Relaxed structures from a DFT study of the CsCl-type RhAl(110) / 4 atomic planes of rock-salt TiN(001) / CsCl-type RhAl(110) junction

They can include metastable forms and reference structures, such as a clean host or a free molecule. Learned potentials proposed many of the starting structures, and made any amorphous part.

The stack (69 Al, 40 N, 69 Rh and 40 Ti atoms), relaxed in r2SCAN under constraints:
218
Lattice="4.2189 0 0 0 20.9536 0 0 0 42" pbc="T T F"
Rh 2.109 0 6.5
Al 0 1.497 6.5
Rh 2.109 2.993 6.5
Al 0 4.49 6.5
Rh 2.109 5.987 6.5
Al 0 7.483 6.5
Rh 2.109 8.98 6.5
Al 0 10.477 6.5
Rh 2.109 11.973 6.5
Al 0 13.47 6.5
Rh 2.109 14.967 6.5
Al 0 16.464 6.5
Rh 2.109 17.96 6.5
Al 0 19.457 6.5
Rh 0 0 8.601
Al 2.109 1.497 8.601
Rh 0 2.993 8.601
Al 2.109 4.49 8.601
Rh 0 5.987 8.601
Al 2.109 7.483 8.601
Rh 0 8.98 8.601
Al 2.109 10.477 8.601
Rh 0 11.973 8.601
Al 2.109 13.47 8.601
Rh 0 14.967 8.601
Al 2.109 16.464 8.601
Rh 0 17.96 8.601
Al 2.109 19.457 8.601
Al 0 4.46 10.643
Al 0 16.474 10.645
Rh 2.109 0.005 10.745
Al 0 1.471 10.697
Rh 2.11 2.957 10.67
Rh 2.109 5.997 10.651
Al 0 7.522 10.675
Al 0 10.484 10.743
Al 0 13.436 10.698
Rh 2.11 14.95 10.669
Rh 2.109 17.987 10.672
Al 0 19.489 10.702
Rh 2.109 9.01 10.75
Rh 2.109 11.954 10.767
Rh 0 5.974 12.633
Rh 0 2.953 12.73
Al 2.109 4.424 12.69
Rh 0.001 14.979 12.686
Al 2.11 16.494 12.711
Rh 0 17.98 12.712
Al 2.109 7.514 12.778
Al 2.11 13.448 12.834
Rh 0 0.015 12.891
Al 2.109 1.463 12.92
Rh 0 9.008 12.891
Rh 0 11.953 12.918
Al 2.11 19.503 12.864
Al 2.11 10.481 13.047
Al 0 4.494 14.704
Rh 2.109 5.906 14.659
Rh 2.11 2.978 14.847
Al 4.218 7.285 14.77
Al 0.001 13.647 14.848
Rh 2.111 15.042 14.761
Al 0 16.489 14.773
Rh 2.109 17.985 14.817
Al 4.218 19.377 14.928
Rh 2.108 8.798 15.113
Al 0 1.637 15.227
Al 0 10.458 15.22
Rh 2.111 12.125 15.154
Rh 2.109 20.935 15.162
Ti 2.11 6.092 17.101
Ti 2.108 14.659 17.2
Ti 2.109 18.647 17.238
N 0 10.406 17.309
N 0 1.89 17.422
Ti 2.11 1.928 17.414
N 0 6.136 17.407
Ti 0.001 8.262 17.39
N 2.11 8.279 17.353
Ti 2.11 10.409 17.418
Ti 0 4.006 17.49
N 2.109 12.527 17.458
Ti 4.218 12.545 17.502
N 2.109 20.748 17.549
N 2.11 4.047 17.564
N 0 14.609 17.586
N 0 18.697 17.631
Ti 0.001 20.742 17.6
N 2.109 16.656 17.771
Ti 4.218 16.656 17.771
Ti 0 6.166 19.441
N 0 8.265 19.424
Ti 0 10.371 19.449
N 0 4.053 19.543
N 2.11 6.161 19.466
Ti 2.11 8.217 19.499
N 2.109 10.372 19.46
Ti 0 1.94 19.589
N 2.11 1.949 19.557
Ti 2.11 4.094 19.572
N 0 12.466 19.559
Ti 2.109 12.519 19.604
Ti 0 14.546 19.692
N 2.109 14.566 19.692
N 0 20.81 19.659
Ti 2.11 20.76 19.684
N 4.218 16.647 19.798
Ti 2.109 16.656 19.802
Ti 0 18.739 19.764
N 2.11 18.719 19.784
Ti 0 8.233 21.547
Ti 0 4.125 21.627
N 0 6.167 21.639
N 2.11 8.254 21.577
N 0 10.344 21.648
Ti 2.11 10.351 21.604
N 0 1.989 21.744
Ti 2.11 1.986 21.738
N 2.109 4.079 21.7
Ti 2.11 6.159 21.653
Ti 0 12.415 21.651
N 2.11 12.439 21.712
Ti 0 20.825 21.753
N 2.11 20.832 21.82
N 0 14.532 21.852
Ti 2.109 14.546 21.863
Ti 0 16.64 21.879
N 2.109 16.635 21.99
N 0 18.737 21.978
Ti 2.109 18.729 22.006
N 0 8.238 23.548
Ti 2.11 8.265 23.61
Ti 2.109 4.118 23.745
N 2.11 6.188 23.722
N 2.109 10.324 23.742
Ti 0 2.033 23.791
N 0 4.119 23.771
N 0 12.385 23.78
Ti 2.11 12.365 23.769
N 2.11 2.033 23.894
Ti 0 10.272 23.909
Ti 0 14.453 23.887
N 0 20.892 23.865
Ti 2.11 20.928 23.886
Ti 0 6.235 24.013
N 2.11 14.449 23.967
Ti 0 18.752 24.041
N 0 16.617 24.068
Ti 2.109 16.594 24.081
N 2.109 18.773 24.27
Rh 0 0.218 25.949
Rh 4.218 12.459 25.946
Al 2.11 2.046 25.97
Rh 0.001 3.786 25.956
Al 2.11 14.314 26.026
Al 2.109 10.882 26.146
Rh 0.001 15.827 26.101
Al 2.109 19.511 26.192
Al 2.11 5.283 26.277
Rh 0.001 6.653 26.433
Al 2.11 8.067 26.435
Rh 4.219 9.527 26.364
Al 0.001 2.008 28.009
Rh 2.11 0.523 28.107
Rh 2.11 12.61 28.141
Al 0.001 14.133 28.076
Rh 2.11 3.511 28.159
Al 0.001 11.131 28.228
Rh 2.111 15.596 28.231
Al 0.001 17.118 28.196
Al 0.001 19.933 28.17
Al 0.001 5.017 28.277
Rh 2.11 6.557 28.449
Al 0.001 8.097 28.441
Rh 2.11 9.598 28.409
Rh 2.111 18.53 28.364
Rh 0.001 0.57 30.268
Al 2.111 2.03 30.28
Rh 0.001 3.521 30.298
Rh 0.001 12.605 30.297
Al 2.11 14.093 30.282
Rh 0.001 15.555 30.334
Al 2.111 20.04 30.338
Al 2.11 5.005 30.382
Rh 0.001 6.537 30.416
Al 2.11 8.083 30.439
Rh 0.001 9.614 30.41
Al 2.11 11.136 30.362
Al 2.111 17.024 30.374
Rh 0.001 18.54 30.387
Rh 2.111 0.583 32.444
Al 0.001 2.08 32.444
Rh 2.111 3.576 32.444
Al 0.001 5.073 32.444
Rh 2.111 6.57 32.444
Al 0.001 8.067 32.444
Rh 2.111 9.563 32.444
Al 0.001 11.06 32.444
Rh 2.111 12.557 32.444
Al 0.001 14.053 32.444
Rh 2.111 15.55 32.444
Al 0.001 17.047 32.444
Rh 2.111 18.543 32.444
Al 0.001 20.04 32.444
Rh 0.001 0.583 34.545
Al 2.111 2.08 34.545
Rh 0.001 3.576 34.545
Al 2.111 5.073 34.545
Rh 0.001 6.57 34.545
Al 2.111 8.067 34.545
Rh 0.001 9.563 34.545
Al 2.111 11.06 34.545
Rh 0.001 12.557 34.545
Al 2.111 14.053 34.545
Rh 0.001 15.55 34.545
Al 2.111 17.047 34.545
Rh 0.001 18.543 34.545
Al 2.111 20.04 34.545

The stack (68 Al, 40 N, 68 Rh and 40 Ti atoms), relaxed in r2SCAN under constraints:
216
Lattice="4.2189 0 0 0 20.9536 0 0 0 42" pbc="T T F"
Al 0.005 1.248 6.5
Rh 2.115 2.744 6.5
Al 0.005 4.241 6.5
Rh 2.115 5.738 6.5
Al 0.005 7.234 6.5
Rh 2.115 8.731 6.5
Al 0.005 10.228 6.5
Rh 2.115 11.724 6.5
Al 0.005 13.221 6.5
Rh 2.115 14.718 6.5
Al 0.005 16.214 6.5
Rh 2.115 17.711 6.5
Al 0.005 19.208 6.5
Rh 2.115 20.705 6.5
Al 2.115 1.248 8.601
Rh 0.005 2.744 8.601
Al 2.115 4.241 8.601
Rh 0.005 5.738 8.601
Al 2.115 7.234 8.601
Rh 0.005 8.731 8.601
Al 2.115 10.228 8.601
Rh 0.005 11.724 8.601
Al 2.115 13.221 8.601
Rh 0.005 14.718 8.601
Al 2.115 16.214 8.601
Rh 0.005 17.711 8.601
Al 2.115 19.208 8.601
Rh 0.005 20.705 8.601
Rh 2.115 2.713 10.635
Al 0.005 4.252 10.61
Rh 2.114 5.781 10.641
Al 0.005 1.187 10.667
Al 0.005 7.302 10.684
Rh 2.115 8.775 10.746
Rh 2.115 11.729 10.708
Al 0.005 13.2 10.669
Rh 2.115 14.716 10.656
Al 0.005 16.218 10.704
Rh 2.115 20.654 10.745
Al 0.005 10.266 10.757
Rh 2.115 17.702 10.772
Al 0.005 19.163 10.758
Rh 0.005 2.736 12.616
Al 2.115 4.259 12.624
Rh 0.005 5.757 12.642
Rh 0.005 14.712 12.676
Al 2.115 1.198 12.773
Al 2.114 7.293 12.812
Rh 0.005 11.769 12.806
Al 2.115 13.297 12.841
Rh 0.005 8.781 12.893
Al 2.115 16.117 12.874
Rh 0.005 17.662 12.927
Rh 0.005 20.645 12.878
Al 2.115 10.302 12.961
Al 2.115 19.15 13.022
Rh 2.115 2.813 14.655
Al 0.005 4.238 14.664
Rh 2.113 5.691 14.693
Al 0.005 1.432 14.772
Al 0.004 15.721 14.832
Al 0.004 7.063 14.856
Rh 2.116 12 14.923
Al 0.005 10.477 15.004
Rh 2.112 8.61 15.091
Rh 2.114 17.401 15.078
Al 0.005 19.21 15.079
Rh 2.115 20.905 15.078
N 0.004 14.971 16.724
Ti 0.004 12.764 16.913
N 2.114 12.794 16.929
Ti 2.114 14.939 16.951
Ti 2.114 2.426 17.057
Ti 2.114 6.4 17.137
N 0.004 10.603 17.052
Ti 2.114 10.602 17.134
Ti 0.005 17.144 17.139
N 2.114 17.102 17.148
N 2.114 8.528 17.25
N 0.005 19.203 17.167
N 2.114 0.337 17.342
Ti 0.004 8.502 17.27
Ti 2.114 19.208 17.267
Ti 0.003 0.335 17.384
N 0.004 6.459 17.356
N 0.005 2.382 17.458
Ti 0.005 4.418 17.565
N 2.114 4.39 17.6
N 0.004 12.812 18.991
Ti 0.004 14.916 18.975
N 2.114 14.92 19.003
Ti 2.114 12.815 19.092
Ti 0.004 10.715 19.151
N 2.114 10.701 19.153
N 0.004 17.02 19.185
Ti 2.114 17.011 19.236
N 0.005 8.606 19.318
Ti 0.004 19.131 19.325
N 2.113 19.139 19.307
N 0.004 0.272 19.445
N 2.115 6.51 19.438
Ti 2.114 8.573 19.369
Ti 2.114 0.332 19.483
Ti 0.005 6.521 19.486
Ti 0.004 2.346 19.561
N 2.114 2.354 19.586
N 0.005 4.427 19.597
Ti 2.114 4.4 19.611
N 2.113 12.829 21.176
Ti 0.004 12.857 21.162
N 0.005 14.902 21.187
Ti 2.114 14.911 21.212
N 0.004 10.747 21.336
Ti 2.113 10.736 21.287
Ti 0.004 16.925 21.289
N 2.114 16.985 21.326
Ti 0.004 8.683 21.404
Ti 2.114 19.08 21.446
Ti 0.004 0.245 21.535
N 2.114 8.651 21.455
N 0.005 19.072 21.464
N 2.114 0.237 21.586
Ti 2.114 6.542 21.622
N 0.004 6.555 21.621
Ti 0.004 4.442 21.681
N 0.005 2.336 21.769
Ti 2.114 2.341 21.797
N 2.114 4.444 21.782
Ti 2.114 12.839 23.208
N 0.004 12.867 23.172
N 2.113 14.875 23.314
N 2.114 10.798 23.418
N 0.005 16.921 23.429
Ti 2.115 16.922 23.387
N 0.004 8.728 23.523
Ti 2.114 8.755 23.503
Ti 0.004 19.002 23.504
Ti 2.114 0.112 23.632
N 0.004 0.155 23.623
Ti 0.004 6.655 23.639
Ti 0.004 10.857 23.633
N 2.113 19.007 23.604
N 2.114 6.653 23.722
Ti 0.004 14.831 23.714
Ti 0.004 2.316 23.821
N 0.005 4.462 23.844
Ti 2.114 4.492 23.861
N 2.114 2.285 24.048
Rh 0.006 8.65 25.681
Rh 0.003 17.309 25.695
Al 2.113 19.001 25.693
Rh 0.004 20.808 25.694
Rh 0.002 5.252 25.848
Al 2.113 6.779 25.769
Al 2.114 1.536 25.94
Al 2.114 10.197 25.914
Al 2.113 15.826 25.999
Rh 0.005 11.569 26.079
Al 2.114 13.021 26.108
Rh 0.003 14.447 26.117
Al 0.004 6.957 27.809
Al 0.003 19.062 27.751
Rh 2.113 20.55 27.845
Al 0.003 1.141 27.897
Al 0.003 3.961 27.933
Rh 2.113 8.477 27.878
Rh 2.113 17.567 27.894
Rh 2.113 5.489 27.966
Al 0.004 9.965 27.959
Al 0.003 16.061 27.999
Rh 2.113 2.546 28.095
Rh 2.113 11.502 28.13
Al 0.003 13 28.148
Rh 2.113 14.523 28.156
Al 2.113 6.993 30.015
Rh 0.004 8.483 30.025
Rh 0.004 17.558 30.027
Al 2.113 19.049 30.014
Rh 0.003 20.51 30
Al 2.113 1.04 30.068
Rh 0.003 2.542 30.116
Al 2.113 4.059 30.103
Rh 0.003 5.53 30.064
Al 2.113 9.956 30.087
Rh 0.004 11.478 30.131
Rh 0.004 14.546 30.137
Al 2.113 16.072 30.105
Al 2.113 13.007 30.162
Al 0.003 1.044 32.171
Rh 2.113 2.541 32.171
Al 0.003 4.038 32.171
Rh 2.113 5.534 32.171
Al 0.003 7.031 32.171
Rh 2.113 8.528 32.171
Al 0.003 10.024 32.171
Rh 2.113 11.521 32.171
Al 0.003 13.018 32.171
Rh 2.113 14.514 32.171
Al 0.003 16.011 32.171
Rh 2.113 17.508 32.171
Al 0.003 19.004 32.171
Rh 2.113 20.501 32.171
Al 2.113 1.044 34.272
Rh 0.003 2.541 34.272
Al 2.113 4.038 34.272
Rh 0.003 5.534 34.272
Al 2.113 7.031 34.272
Rh 0.003 8.528 34.272
Al 2.113 10.024 34.272
Rh 0.003 11.521 34.272
Al 2.113 13.018 34.272
Rh 0.003 14.514 34.272
Al 2.113 16.011 34.272
Rh 0.003 17.508 34.272
Al 2.113 19.004 34.272
Rh 0.003 20.501 34.272

One of the parted halves (35 Al, 40 N, 35 Rh and 40 Ti atoms), relaxed in r2SCAN with the first 28 atoms held:
150
Lattice="4.2189 0 0 0 20.9536 0 0 0 42" pbc="T T F"
Rh 3.174 0.42 6.5
Al 1.065 1.916 6.5
Rh 3.174 3.413 6.5
Al 1.065 4.91 6.5
Rh 3.174 6.406 6.5
Al 1.065 7.903 6.5
Rh 3.174 9.4 6.5
Al 1.065 10.897 6.5
Rh 3.174 12.393 6.5
Al 1.065 13.89 6.5
Rh 3.174 15.387 6.5
Al 1.065 16.883 6.5
Rh 3.174 18.38 6.5
Al 1.065 19.877 6.5
Rh 1.065 0.42 8.601
Al 3.174 1.916 8.601
Rh 1.065 3.413 8.601
Al 3.174 4.91 8.601
Rh 1.065 6.406 8.601
Al 3.174 7.903 8.601
Rh 1.065 9.4 8.601
Al 3.174 10.897 8.601
Rh 1.065 12.393 8.601
Al 3.174 13.89 8.601
Rh 1.065 15.387 8.601
Al 3.174 16.883 8.601
Rh 1.065 18.38 8.601
Al 3.174 19.877 8.601
Al 1.065 10.898 10.645
Rh 3.174 0.421 10.66
Al 1.065 1.944 10.666
Rh 3.174 3.442 10.698
Al 1.065 4.923 10.72
Al 1.065 7.865 10.698
Rh 3.175 9.376 10.668
Rh 3.174 12.419 10.669
Al 1.065 13.929 10.699
Al 1.065 16.87 10.72
Rh 3.175 18.352 10.697
Al 1.065 19.85 10.665
Rh 3.174 6.393 10.759
Rh 3.175 15.4 10.76
Rh 1.065 0.421 12.667
Al 3.175 1.954 12.746
Rh 1.066 9.387 12.69
Al 3.175 10.899 12.701
Rh 1.065 12.408 12.693
Al 3.175 19.842 12.743
Rh 1.065 3.435 12.783
Rh 1.066 18.36 12.779
Rh 1.065 6.39 12.918
Al 3.175 7.863 12.856
Al 3.175 13.932 12.86
Rh 1.066 15.405 12.921
Al 3.175 4.926 12.958
Al 3.175 16.868 12.955
Rh 3.175 0.42 14.724
Al 1.065 10.897 14.71
Al 1.065 1.851 14.77
Rh 3.176 9.426 14.772
Rh 3.174 12.371 14.775
Al 1.066 19.943 14.766
Rh 3.174 3.399 14.91
Al 1.066 8.046 14.912
Al 1.065 13.749 14.922
Rh 3.177 18.396 14.902
Al 1.066 4.78 15.229
Rh 3.177 6.469 15.2
Rh 3.176 15.331 15.206
Al 1.067 17.023 15.226
Ti 3.177 0.432 17.163
Ti 3.176 8.864 17.23
Ti 3.177 12.956 17.236
N 1.067 4.628 17.42
Ti 3.176 4.584 17.417
N 1.067 17.191 17.421
Ti 3.177 17.236 17.414
Ti 1.068 2.514 17.54
Ti 1.067 6.733 17.506
N 3.177 6.72 17.483
N 1.067 8.81 17.514
N 1.067 13.01 17.512
Ti 1.068 15.086 17.505
N 3.177 15.1 17.483
Ti 1.067 19.307 17.542
N 1.067 0.433 17.554
N 3.177 2.479 17.646
Ti 1.067 10.91 17.591
N 3.177 19.341 17.648
N 3.177 10.908 17.653
N 3.177 4.621 19.55
N 3.177 17.199 19.549
Ti 1.068 0.434 19.633
N 1.068 2.526 19.608
Ti 1.067 4.623 19.588
N 1.067 6.714 19.56
Ti 3.177 6.743 19.634
Ti 1.067 8.796 19.62
N 3.177 8.815 19.585
N 1.068 10.91 19.611
Ti 1.067 13.023 19.62
N 3.177 13.004 19.582
N 1.068 15.105 19.559
Ti 3.177 15.078 19.634
Ti 1.068 17.196 19.589
N 1.068 19.294 19.609
N 3.177 0.433 19.654
Ti 3.177 2.485 19.665
Ti 3.177 10.908 19.664
Ti 3.177 19.335 19.665
Ti 1.067 2.526 21.714
N 1.068 4.624 21.748
Ti 3.177 4.619 21.725
Ti 1.068 6.721 21.67
N 3.177 6.719 21.725
Ti 1.068 10.91 21.686
Ti 1.068 15.1 21.669
N 3.177 15.1 21.724
N 1.068 17.196 21.748
Ti 3.177 17.201 21.725
Ti 1.068 19.294 21.713
N 1.068 0.433 21.804
Ti 3.177 0.433 21.808
N 3.177 2.525 21.782
N 1.067 8.815 21.766
Ti 3.177 8.815 21.766
N 3.177 10.91 21.787
N 1.068 13.004 21.765
Ti 3.177 13.004 21.764
N 3.177 19.295 21.783
Ti 1.068 4.632 23.734
Ti 3.177 6.719 23.72
Ti 1.068 13.01 23.749
Ti 3.177 15.101 23.719
Ti 1.068 17.188 23.733
Ti 1.068 0.433 23.794
Ti 3.177 2.535 23.767
Ti 1.067 8.811 23.751
Ti 3.177 10.91 23.76
Ti 3.177 19.285 23.767
N 1.068 2.537 23.914
N 3.177 4.63 23.907
N 1.068 6.717 23.877
N 3.177 8.813 23.94
N 1.068 10.91 23.901
N 3.177 13.007 23.938
N 1.068 15.102 23.876
N 3.178 17.19 23.908
N 1.068 19.283 23.914
N 3.177 0.433 23.978

One of the parted halves (35 Al and 35 Rh atoms), relaxed in r2SCAN with the first 28 atoms held:
70
Lattice="4.2189 0 0 0 20.9536 0 0 0 42" pbc="T T F"
Al 1.066 0.214 32.704
Rh 3.176 1.711 32.704
Al 1.066 3.208 32.704
Rh 3.176 4.704 32.704
Al 1.066 6.201 32.704
Rh 3.176 7.698 32.704
Al 1.066 9.194 32.704
Rh 3.176 10.691 32.704
Al 1.066 12.188 32.704
Rh 3.176 13.684 32.704
Al 1.066 15.181 32.704
Rh 3.176 16.678 32.704
Al 1.066 18.174 32.704
Rh 3.176 19.671 32.704
Al 3.176 0.214 34.805
Rh 1.066 1.711 34.805
Al 3.176 3.208 34.805
Rh 1.066 4.704 34.805
Al 3.176 6.201 34.805
Rh 1.066 7.698 34.805
Al 3.176 9.194 34.805
Rh 1.066 10.691 34.805
Al 3.176 12.188 34.805
Rh 1.066 13.684 34.805
Al 3.176 15.181 34.805
Rh 1.066 16.678 34.805
Al 3.176 18.174 34.805
Rh 1.066 19.671 34.805
Al 3.176 0.214 26.338
Al 3.176 3.208 26.338
Al 3.176 6.202 26.338
Al 3.176 9.195 26.338
Al 3.175 12.187 26.338
Al 3.176 15.181 26.337
Al 3.176 18.174 26.338
Rh 1.067 1.711 26.5
Rh 1.067 4.705 26.5
Rh 1.066 7.698 26.5
Rh 1.066 10.691 26.499
Rh 1.066 13.684 26.499
Rh 1.067 16.677 26.5
Rh 1.066 19.671 26.5
Al 1.066 0.214 28.483
Rh 3.176 1.711 28.549
Al 1.067 3.208 28.482
Rh 3.176 4.705 28.549
Al 1.066 6.201 28.483
Rh 3.176 7.698 28.549
Al 1.066 9.195 28.483
Rh 3.175 10.691 28.549
Al 1.066 12.188 28.483
Rh 3.175 13.684 28.549
Al 1.066 15.181 28.483
Rh 3.176 16.677 28.549
Al 1.067 18.174 28.482
Rh 3.176 19.671 28.549
Al 3.176 0.214 30.608
Rh 1.067 1.711 30.615
Al 3.176 3.208 30.608
Rh 1.067 4.704 30.615
Al 3.176 6.201 30.608
Rh 1.066 7.698 30.616
Al 3.176 9.195 30.608
Rh 1.066 10.691 30.615
Al 3.176 12.188 30.608
Rh 1.066 13.684 30.615
Al 3.176 15.181 30.608
Rh 1.066 16.677 30.616
Al 3.176 18.174 30.608
Rh 1.066 19.671 30.615
